Relaxed surfaces of Zr3Mg2N5 (Cmmm)

Miller indices refer to the conventional cell with roughly a = 4.5 Å, b = 22.6 Å, c = 4.5 Å. A slab's termination, or an adsorbate's site, needn't be the most stable one. Unless it was free, the lattice is the bulk crystal's, which may come from another functional.

A (001) slab (12 Mg, 30 N and 18 Zr atoms), relaxed in r2SCAN with the first 20 atoms held:
60
Lattice="4.4883 0 0 -2.2442 11.3823 0 0 0 26.2535" pbc="T T F"
Zr 0 0 12.001
N 2.244 0 12.001
N 0 2.251 12.001
Zr 2.244 2.308 12.001
N 2.244 4.504 12.001
Mg 0 4.566 12.001
Mg 2.244 6.817 12.001
N 0 6.878 12.001
Zr 0 9.075 12.001
N 2.244 9.132 12.001
N 0 0 14.252
Zr 2.244 0 14.252
Mg 0 2.345 14.252
N 2.244 2.309 14.252
N 0 4.62 14.252
Zr 2.244 4.565 14.252
Zr 0 6.818 14.252
N 2.244 6.762 14.252
Mg 2.244 9.037 14.252
N 0 9.073 14.252
N 2.244 0 7.457
N 0 2.213 7.454
N 2.244 9.169 7.454
Zr 0 0 7.589
Zr 2.244 2.378 7.561
N 2.244 4.483 7.56
Mg 0 4.613 7.553
Mg 2.244 6.77 7.553
N 0 6.899 7.56
Zr 0 9.004 7.561
N 0 0 9.713
N 2.244 2.298 9.678
N 0 9.084 9.678
Zr 2.244 0 9.759
Mg 0 2.362 9.766
N 0 4.606 9.782
Zr 2.244 4.597 9.774
Zr 0 6.786 9.774
N 2.244 6.776 9.782
Mg 2.244 9.021 9.766
Zr 0 0 16.512
N 0 2.268 16.465
Zr 2.244 2.26 16.487
Mg 0 4.527 16.497
Mg 2.244 6.855 16.497
Zr 0 9.123 16.487
N 2.244 9.115 16.465
N 2.244 0 16.58
N 2.244 4.518 16.552
N 0 6.864 16.552
Zr 2.244 4.539 18.639
Zr 0 6.843 18.639
Zr 2.244 0 18.733
Mg 0 2.305 18.685
N 2.244 2.292 18.711
N 0 9.09 18.711
Mg 2.244 9.078 18.685
N 0 0 18.783
N 0 4.628 18.768
N 2.244 6.754 18.768

A (010) slab (4 Mg, 10 N and 6 Zr atoms), relaxed in r2SCAN with the first 4 atoms held:
20
Lattice="4.4883 0 0 0 4.5014 0 0 0 24.2229" pbc="T T F"
Mg 0 2.251 12.033
N 0 0 12.127
Zr 2.244 0 12.07
N 2.244 2.251 12.069
N 0 0 7.473
Mg 2.244 0 7.623
Zr 0 2.251 7.579
N 2.244 2.251 7.668
N 0 2.251 9.695
Mg 0 0 9.772
Zr 2.244 2.251 9.811
N 2.244 0 9.886
Zr 0 0 14.375
N 2.244 0 14.413
N 0 2.251 14.356
Zr 2.244 2.251 14.387
N 0 0 16.647
Zr 2.244 0 16.601
Mg 0 2.251 16.642
N 2.244 2.251 16.644

A (100) slab (20 Mg, 50 N and 30 Zr atoms), relaxed in r2SCAN:
100
Lattice="4.5014 0 0 0 22.7647 0 0 0 23.9767" pbc="T T F"
Zr 0 0 7.505
N 2.251 0 7.524
Mg 2.251 2.31 7.516
N 0 6.887 7.47
N 2.251 9.088 7.497
N 0 11.382 7.455
N 2.251 13.677 7.497
N 0 15.878 7.47
Mg 2.251 20.455 7.516
N 0 2.204 7.564
Mg 0 4.526 7.563
N 2.251 4.644 7.59
Zr 2.251 6.772 7.604
Zr 0 9.082 7.637
Zr 2.251 11.382 7.608
Zr 0 13.682 7.637
Zr 2.251 15.992 7.604
N 2.251 18.12 7.59
Mg 0 18.239 7.563
N 0 20.561 7.564
N 0 0 9.663
Zr 0 2.316 9.723
Zr 2.251 4.504 9.747
N 2.251 6.784 9.708
N 0 9.103 9.707
N 2.251 11.382 9.713
N 0 13.662 9.707
N 2.251 15.981 9.708
Zr 2.251 18.261 9.747
Zr 0 20.449 9.723
Zr 2.251 0 9.75
N 2.251 2.308 9.78
N 0 4.498 9.784
Mg 0 6.775 9.773
Mg 2.251 9.025 9.763
Zr 0 11.382 9.791
Mg 2.251 13.739 9.763
Mg 0 15.989 9.773
N 0 18.267 9.784
N 2.251 20.457 9.78
Zr 0 0 11.988
N 2.251 0 11.988
N 0 2.192 11.988
Mg 2.251 2.304 11.988
Mg 0 4.566 11.988
N 2.251 4.652 11.988
Zr 2.251 6.815 11.988
N 0 6.866 11.988
Zr 0 9.117 11.988
N 2.251 9.068 11.988
N 0 11.382 11.988
Zr 2.251 11.382 11.988
Zr 0 13.648 11.988
N 2.251 13.697 11.988
N 0 15.899 11.988
Zr 2.251 15.949 11.988
N 2.251 18.113 11.988
Mg 0 18.198 11.988
Mg 2.251 20.461 11.988
N 0 20.573 11.988
Zr 2.251 0 14.226
N 2.251 2.308 14.197
N 0 4.498 14.192
Zr 2.251 4.504 14.23
Mg 0 6.775 14.204
Mg 2.251 9.025 14.214
Zr 0 11.382 14.186
Mg 2.251 13.739 14.214
Mg 0 15.989 14.204
N 0 18.267 14.192
Zr 2.251 18.261 14.23
N 2.251 20.457 14.197
N 0 0 14.314
Zr 0 2.316 14.254
N 2.251 6.784 14.269
N 0 9.103 14.27
N 2.251 11.382 14.264
N 0 13.662 14.27
N 2.251 15.981 14.269
Zr 0 20.449 14.254
Zr 0 9.082 16.339
Zr 0 13.682 16.339
N 0 2.204 16.413
Mg 0 4.526 16.414
N 2.251 4.644 16.387
Zr 2.251 6.772 16.373
Zr 2.251 11.382 16.369
Zr 2.251 15.992 16.373
N 2.251 18.12 16.387
Mg 0 18.239 16.414
N 0 20.561 16.413
Zr 0 0 16.472
N 2.251 0 16.453
Mg 2.251 2.31 16.461
N 0 6.887 16.507
N 2.251 9.088 16.479
N 0 11.382 16.522
N 2.251 13.677 16.479
N 0 15.878 16.507
Mg 2.251 20.455 16.461

A (110) slab (12 Mg, 30 N and 18 Zr atoms), relaxed in r2SCAN with the first 24 atoms held:
60
Lattice="4.5014 0 0 0 11.6014 0 0 0 27.7812" pbc="T T F"
N 2.251 6.2 11.464
Mg 0 6.254 11.474
Mg 2.251 8.432 11.904
N 0 8.525 11.922
Zr 0 10.733 12.357
N 2.251 10.733 12.357
N 0 1.34 12.793
Mg 2.251 1.433 12.811
Mg 0 3.611 13.24
N 2.251 3.665 13.251
Zr 2.251 5.821 13.676
N 0 5.88 13.688
Zr 0 8.035 14.113
N 2.251 8.034 14.112
N 0 10.299 14.559
Zr 2.251 10.299 14.559
Zr 0 0.962 15.005
N 2.251 0.963 15.006
N 0 3.117 15.43
Zr 2.251 3.176 15.442
N 2.251 5.332 15.867
Mg 0 5.386 15.878
Mg 2.251 7.564 16.307
N 0 7.657 16.325
Mg 2.251 9.709 7.538
N 0 9.655 7.559
Zr 0 0.152 7.988
N 2.251 0.157 7.989
Mg 2.251 2.338 8.436
N 0 2.258 8.484
Mg 0 4.419 8.922
N 2.251 4.521 8.954
N 0 6.697 9.298
Zr 2.251 6.548 9.391
Zr 0 8.848 9.503
N 2.251 8.877 9.589
N 0 11.194 10.1
Zr 2.251 11.217 10.169
Zr 0 1.866 10.627
N 2.251 1.82 10.658
N 0 3.993 11.097
Zr 2.251 3.969 11.067
Zr 0 9.892 16.724
N 2.251 9.877 16.78
N 0 0.505 17.233
Mg 2.251 0.554 17.177
Mg 0 2.741 17.608
N 2.251 2.754 17.679
Zr 2.251 5.049 18.238
N 0 5.067 18.188
Zr 0 7.295 18.364
N 2.251 7.238 18.479
Zr 2.251 9.452 18.849
N 0 9.417 19.044
Zr 0 0.05 19.263
N 2.251 0.037 19.397
Zr 2.251 2.262 19.716
N 0 2.154 19.843
Mg 0 4.221 20.178
N 2.251 4.291 20.198

A (010) slab with H added as an adsorbate (1 H, 8 Mg, 20 N and 12 Zr atoms), relaxed in r2SCAN with the first 24 atoms held:
41
Lattice="4.4883 4.5014 0 -4.4883 4.5014 0 0 0 24.2229" pbc="T T F"
N 0 0 6.326
N -2.244 2.251 6.329
Mg 0 2.251 6.331
N 2.244 2.251 6.329
N 0 4.501 6.326
Mg 0 6.752 6.331
Zr -2.244 4.501 6.372
Zr 2.244 4.501 6.372
Zr 0 0 8.598
Zr -2.244 2.251 8.586
N 0 2.251 8.617
Zr 2.244 2.251 8.586
N -2.244 4.501 8.56
Zr 0 4.501 8.598
N 2.244 4.501 8.56
N 0 6.752 8.617
N 0 0 10.846
N 0 4.501 10.846
N -2.244 2.251 10.904
Mg 0 2.251 10.94
N 2.244 2.251 10.904
Zr -2.244 4.501 10.903
Zr 2.244 4.501 10.903
Mg 0 6.752 10.94
Mg 0 0 13.034
Zr -2.244 2.25 13.129
Zr 2.244 2.251 13.129
N -2.275 4.501 13.14
Mg 0 4.501 13.106
N 2.274 4.501 13.14
N 0 2.247 13.296
N 0 6.756 13.296
Mg -2.271 4.501 15.31
Mg 2.273 4.501 15.312
N 2.243 2.25 15.356
Zr 0 2.376 15.367
Zr 0.001 6.626 15.367
N 2.243 6.751 15.356
N -0.003 4.501 15.494
N 4.486 4.502 15.741
H -4.481 4.504 16.772

A (010) slab with H added as an adsorbate (1 H, 8 Mg, 20 N and 12 Zr atoms), relaxed in r2SCAN with the first 24 atoms held:
41
Lattice="4.4883 4.5014 0 -4.4883 4.5014 0 0 0 24.2229" pbc="T T F"
N 0 0 6.223
N 0 4.501 6.223
Zr 0 2.251 6.329
Zr 0 6.752 6.329
N -2.244 2.251 6.418
N 2.244 2.251 6.418
Mg -2.244 4.501 6.373
Mg 2.244 4.501 6.373
N 0 2.251 8.445
N 0 6.752 8.445
Mg 0 0 8.522
Mg 0 4.501 8.522
Zr -2.244 2.251 8.561
Zr 2.244 2.251 8.561
N -2.244 4.501 8.636
N 2.244 4.501 8.636
N -2.244 2.251 10.819
Mg 0 2.251 10.783
N 2.244 2.251 10.819
Zr -2.244 4.501 10.82
Zr 2.244 4.501 10.82
Mg 0 6.752 10.783
N 0 0 10.877
N 0 4.501 10.877
Zr -0.001 0 13.075
N 0 2.236 13.125
Zr -2.244 2.251 13.127
Zr 2.244 2.251 13.127
N -2.256 4.502 13.134
Zr 0 4.502 13.098
N 2.256 4.502 13.133
N 0 6.767 13.125
Zr -2.129 4.502 15.317
Zr 2.131 4.502 15.317
N -2.244 2.252 15.415
Mg 0 2.258 15.36
N 2.244 2.251 15.415
N 0 4.502 15.429
Mg 0 6.746 15.36
N -0.001 0.001 15.537
H -0.001 0 16.567

A (001) slab (8 Mg, 20 N and 12 Zr atoms), relaxed in r2SCAN with the first 20 atoms held:
40
Lattice="4.4883 0 0 -2.2442 11.3823 0 0 0 21.7521" pbc="T T F"
N 0 0 9.751
Zr 2.244 0 9.751
Mg 0 2.345 9.751
N 2.244 2.309 9.751
N 0 4.62 9.751
Zr 2.244 4.565 9.751
Zr 0 6.818 9.751
N 2.244 6.762 9.751
Mg 2.244 9.037 9.751
N 0 9.073 9.751
Zr 0 0 12.001
N 2.244 0 12.001
N 0 2.251 12.001
Zr 2.244 2.308 12.001
N 2.244 4.504 12.001
Mg 0 4.566 12.001
Mg 2.244 6.817 12.001
N 0 6.878 12.001
Zr 0 9.075 12.001
N 2.244 9.132 12.001
N 2.244 0 7.428
N 0 2.209 7.492
Mg 0 4.614 7.547
Mg 2.244 6.769 7.547
N 2.244 9.173 7.492
Zr 0 0 7.607
Zr 2.244 2.349 7.601
N 2.244 4.477 7.563
N 0 6.906 7.563
Zr 0 9.033 7.601
Zr 2.244 4.531 14.132
Zr 0 6.851 14.132
N 0 0 14.242
Zr 2.244 0 14.17
Mg 0 2.299 14.195
N 2.244 2.316 14.232
N 0 4.632 14.245
N 2.244 6.75 14.245
N 0 9.066 14.232
Mg 2.244 9.083 14.195

A (001) slab (8 Mg, 20 N and 12 Zr atoms), relaxed in r2SCAN with the first 20 atoms held:
40
Lattice="4.4883 0 0 -2.2442 11.3823 0 0 0 21.7521" pbc="T T F"
N 2.244 0 6.178
N 0 2.209 6.242
N 2.244 9.173 6.242
N 2.244 4.477 6.313
Mg 0 4.614 6.297
Mg 2.244 6.769 6.297
N 0 6.906 6.313
Zr 0 0 6.357
Zr 2.244 2.349 6.351
Zr 0 9.033 6.351
N 0 0 8.501
Zr 2.244 0 8.501
Mg 0 2.345 8.501
N 2.244 2.309 8.501
N 0 4.62 8.501
Zr 2.244 4.565 8.501
Zr 0 6.818 8.501
N 2.244 6.762 8.501
Mg 2.244 9.037 8.501
N 0 9.073 8.501
Zr 0 0 10.739
N 0 2.262 10.704
N 2.244 9.12 10.704
N 2.244 0 10.844
Zr 2.244 2.251 10.754
Mg 0 4.531 10.751
N 2.244 4.517 10.81
N 0 6.866 10.81
Mg 2.244 6.851 10.751
Zr 0 9.132 10.754
Mg 0 2.307 12.942
Zr 2.244 4.533 12.893
Zr 0 6.849 12.893
Mg 2.244 9.076 12.942
N 0 0 13.001
Zr 2.244 0 12.972
N 2.244 2.298 12.983
N 0 4.624 13.017
N 2.244 6.758 13.017
N 0 9.084 12.983

A (001) slab (8 Mg, 20 N and 12 Zr atoms), relaxed in r2SCAN with the first 20 atoms held:
40
Lattice="4.4883 0 0 -2.2442 11.3823 0 0 0 21.7521" pbc="T T F"
N 0 0 6.26
Zr 2.244 0 6.332
Mg 0 2.299 6.307
N 2.244 2.316 6.27
N 0 4.632 6.257
N 2.244 6.75 6.257
N 0 9.066 6.27
Mg 2.244 9.083 6.307
Zr 2.244 4.531 6.37
Zr 0 6.851 6.37
Zr 0 0 8.501
N 2.244 0 8.501
N 0 2.251 8.501
Zr 2.244 2.308 8.501
N 2.244 4.504 8.501
Mg 0 4.566 8.501
Mg 2.244 6.817 8.501
N 0 6.878 8.501
Zr 0 9.075 8.501
N 2.244 9.132 8.501
Zr 2.244 0 10.73
Mg 0 2.355 10.733
N 0 4.608 10.716
N 2.244 6.774 10.716
Mg 2.244 9.027 10.733
N 0 0 10.82
N 2.244 2.31 10.829
Zr 2.244 4.582 10.772
Zr 0 6.801 10.772
N 0 9.072 10.829
Zr 0 0 12.928
Zr 2.244 2.352 12.935
N 2.244 4.491 12.944
N 0 6.891 12.944
Zr 0 9.03 12.935
Mg 0 4.605 12.967
Mg 2.244 6.777 12.967
N 2.244 0 13.081
N 0 2.213 13.052
N 2.244 9.169 13.052

A (001) slab with H added as an adsorbate (1 H, 16 Mg, 40 N and 24 Zr atoms), relaxed in r2SCAN with the first 40 atoms held:
81
Lattice="8.9767 0 0 -2.2442 11.3823 0 0 0 21.7521" pbc="T T F"
N 0 0 6.26
Zr 2.244 0 6.332
N 4.488 0 6.26
Zr 6.733 0 6.332
Mg 0 2.299 6.307
N 2.244 2.316 6.27
Mg 4.488 2.299 6.307
N 6.733 2.316 6.27
N 0 4.632 6.257
N 4.488 4.632 6.257
N 2.244 6.75 6.257
N 6.733 6.75 6.257
N 0 9.066 6.27
Mg 2.244 9.083 6.307
N 4.488 9.066 6.27
Mg 6.733 9.083 6.307
Zr 2.244 4.531 6.37
Zr 6.733 4.531 6.37
Zr 0 6.851 6.37
Zr 4.488 6.851 6.37
Zr 0 0 8.501
N 2.244 0 8.501
Zr 4.488 0 8.501
N 6.733 0 8.501
N 0 2.251 8.501
Zr 2.244 2.308 8.501
N 4.488 2.251 8.501
Zr 6.733 2.308 8.501
N 2.244 4.504 8.501
N 6.733 4.504 8.501
Mg 0 4.566 8.501
Mg 4.488 4.566 8.501
Mg 2.244 6.817 8.501
Mg 6.733 6.817 8.501
N 0 6.878 8.501
N 4.488 6.878 8.501
Zr 0 9.075 8.501
N 2.244 9.132 8.501
Zr 4.488 9.075 8.501
N 6.733 9.132 8.501
Zr 2.243 0.008 10.732
Zr 6.734 0 10.725
Mg -0.002 2.356 10.722
Mg 4.49 2.354 10.723
N 0.017 4.598 10.727
Zr 2.247 4.579 10.724
N 4.471 4.597 10.727
N 2.244 6.767 10.713
N 6.733 6.773 10.711
Mg 2.244 9.034 10.717
Mg 6.733 9.023 10.72
N 2.245 2.318 10.805
N 6.732 2.313 10.819
Zr 6.729 4.579 10.763
Zr -0.004 6.794 10.779
Zr 4.493 6.805 10.77
N -0.003 9.071 10.812
N 4.491 9.067 10.815
N 2.247 11.376 10.807
N 6.73 11.38 10.807
Zr 2.247 2.22 12.898
Zr 6.73 2.329 12.92
N 6.734 4.495 12.931
Mg -0.056 4.591 12.934
Mg 4.545 4.602 12.936
N 0.002 6.901 12.93
Mg 2.245 6.902 12.911
N 4.486 6.891 12.935
Zr 4.5 9.049 12.92
Zr -0.012 9.06 12.923
Zr 2.262 11.371 12.911
Zr 6.715 11.38 12.911
Mg 6.731 6.799 12.956
N 2.244 9.146 13.045
N 2.244 0 13.069
N 0.011 2.238 13.056
N 4.478 2.236 13.056
N 2.242 4.557 13.069
N 6.732 9.147 13.053
N 4.488 11.38 13.073
H 2.244 4.715 14.084

A (001) slab with H added as an adsorbate (1 H, 16 Mg, 40 N and 24 Zr atoms), relaxed in r2SCAN with the first 40 atoms held:
81
Lattice="8.9767 0 0 -2.2442 11.3823 0 0 0 21.7521" pbc="T T F"
N 2.244 0 6.178
N 6.733 0 6.178
N 0 2.209 6.242
N 4.488 2.209 6.242
N 2.244 9.173 6.242
N 6.733 9.173 6.242
N 2.244 4.477 6.313
N 6.733 4.477 6.313
Mg 0 4.614 6.297
Mg 4.488 4.614 6.297
Mg 2.244 6.769 6.297
Mg 6.733 6.769 6.297
N 0 6.906 6.313
N 4.488 6.906 6.313
Zr 0 0 6.357
Zr 4.488 0 6.357
Zr 2.244 2.349 6.351
Zr 6.733 2.349 6.351
Zr 0 9.033 6.351
Zr 4.488 9.033 6.351
N 0 0 8.501
Zr 2.244 0 8.501
N 4.488 0 8.501
Zr 6.733 0 8.501
Mg 0 2.345 8.501
N 2.244 2.309 8.501
Mg 4.488 2.345 8.501
N 6.733 2.309 8.501
N 0 4.62 8.501
Zr 2.244 4.565 8.501
N 4.488 4.62 8.501
Zr 6.733 4.565 8.501
Zr 0 6.818 8.501
N 2.244 6.762 8.501
Zr 4.488 6.818 8.501
N 6.733 6.762 8.501
Mg 2.244 9.037 8.501
Mg 6.733 9.037 8.501
N 0 9.073 8.501
N 4.488 9.073 8.501
N 0.001 2.245 10.706
N 4.488 2.246 10.705
N 2.244 9.137 10.706
N 6.734 9.136 10.705
Zr 0.025 0 10.765
N 2.244 0 10.84
Zr 4.464 0 10.764
Zr 2.244 2.244 10.767
Zr 6.733 2.257 10.758
Mg 0.002 4.533 10.759
N 2.245 4.512 10.815
Mg 4.486 4.532 10.758
N 6.733 4.511 10.812
Mg 2.242 6.849 10.759
N 0 6.87 10.815
N 4.489 6.871 10.812
Mg 6.735 6.85 10.758
Zr 0 9.138 10.768
Zr 4.488 9.125 10.758
N 6.733 0 10.853
Zr 2.244 4.531 12.901
Zr 6.733 4.532 12.901
Zr 4.489 6.85 12.901
Zr 0.001 6.851 12.9
N 4.503 -0.001 12.979
Zr 6.733 0 12.984
N 8.963 0 12.978
Mg 0.004 2.298 12.97
N 2.245 2.305 12.968
Mg 4.485 2.298 12.969
N 6.732 2.298 12.98
N 0 4.624 13.018
N 4.49 4.626 13.017
N 2.246 6.757 13.018
N 6.732 6.755 13.017
N 0 9.077 12.968
Mg 2.241 9.083 12.97
N 4.489 9.084 12.98
Mg 6.737 9.084 12.969
Zr 2.245 0 13.227
H 2.244 0 15.151

A (001) slab with H added as an adsorbate (1 H, 16 Mg, 40 N and 24 Zr atoms), relaxed in r2SCAN with the first 40 atoms held:
81
Lattice="8.9767 0 0 -2.2442 11.3823 0 0 0 21.7521" pbc="T T F"
N 0 0 6.26
Zr 2.244 0 6.332
N 4.488 0 6.26
Zr 6.733 0 6.332
Mg 0 2.299 6.307
N 2.244 2.316 6.27
Mg 4.488 2.299 6.307
N 6.733 2.316 6.27
N 0 4.632 6.257
N 4.488 4.632 6.257
N 2.244 6.75 6.257
N 6.733 6.75 6.257
N 0 9.066 6.27
Mg 2.244 9.083 6.307
N 4.488 9.066 6.27
Mg 6.733 9.083 6.307
Zr 2.244 4.531 6.37
Zr 6.733 4.531 6.37
Zr 0 6.851 6.37
Zr 4.488 6.851 6.37
Zr 0 0 8.501
N 2.244 0 8.501
Zr 4.488 0 8.501
N 6.733 0 8.501
N 0 2.251 8.501
Zr 2.244 2.308 8.501
N 4.488 2.251 8.501
Zr 6.733 2.308 8.501
N 2.244 4.504 8.501
N 6.733 4.504 8.501
Mg 0 4.566 8.501
Mg 4.488 4.566 8.501
Mg 2.244 6.817 8.501
Mg 6.733 6.817 8.501
N 0 6.878 8.501
N 4.488 6.878 8.501
Zr 0 9.075 8.501
N 2.244 9.132 8.501
Zr 4.488 9.075 8.501
N 6.733 9.132 8.501
Mg 0.003 2.347 10.745
Mg 4.484 2.356 10.744
N -0.001 4.618 10.722
N 4.488 4.617 10.718
N 2.242 6.772 10.729
N 6.734 6.77 10.728
Zr 0 11.336 10.736
Zr 4.488 11.378 10.732
N 2.242 2.31 10.838
N 6.734 2.309 10.832
Zr 2.224 4.584 10.766
Zr 6.752 4.587 10.773
Zr 4.487 6.803 10.771
Zr 0.001 6.878 10.798
Mg 2.215 9.03 10.767
Mg 6.761 9.03 10.767
N 0 9.075 10.785
N 4.488 9.071 10.829
N -2.244 11.38 10.82
N 2.243 11.381 10.82
Zr 2.242 2.36 12.936
Zr 6.733 2.353 12.941
N 2.243 4.489 12.944
N 6.733 4.485 12.943
N 4.488 6.886 12.942
Zr 4.487 9.018 12.943
Zr -2.235 11.363 12.939
Zr 2.234 11.365 12.939
N 2.244 0.003 13.035
N -0.001 2.197 13.048
N 4.488 2.201 13.046
Mg 0 4.618 12.971
Mg 4.487 4.606 12.963
Mg 2.251 6.766 12.988
Mg 6.725 6.771 12.988
N -0.001 6.881 12.958
N 2.255 9.176 13.032
N 6.721 9.174 13.032
N 4.488 11.378 13.065
Zr 0 8.98 13.249
H 0 9.098 15.177
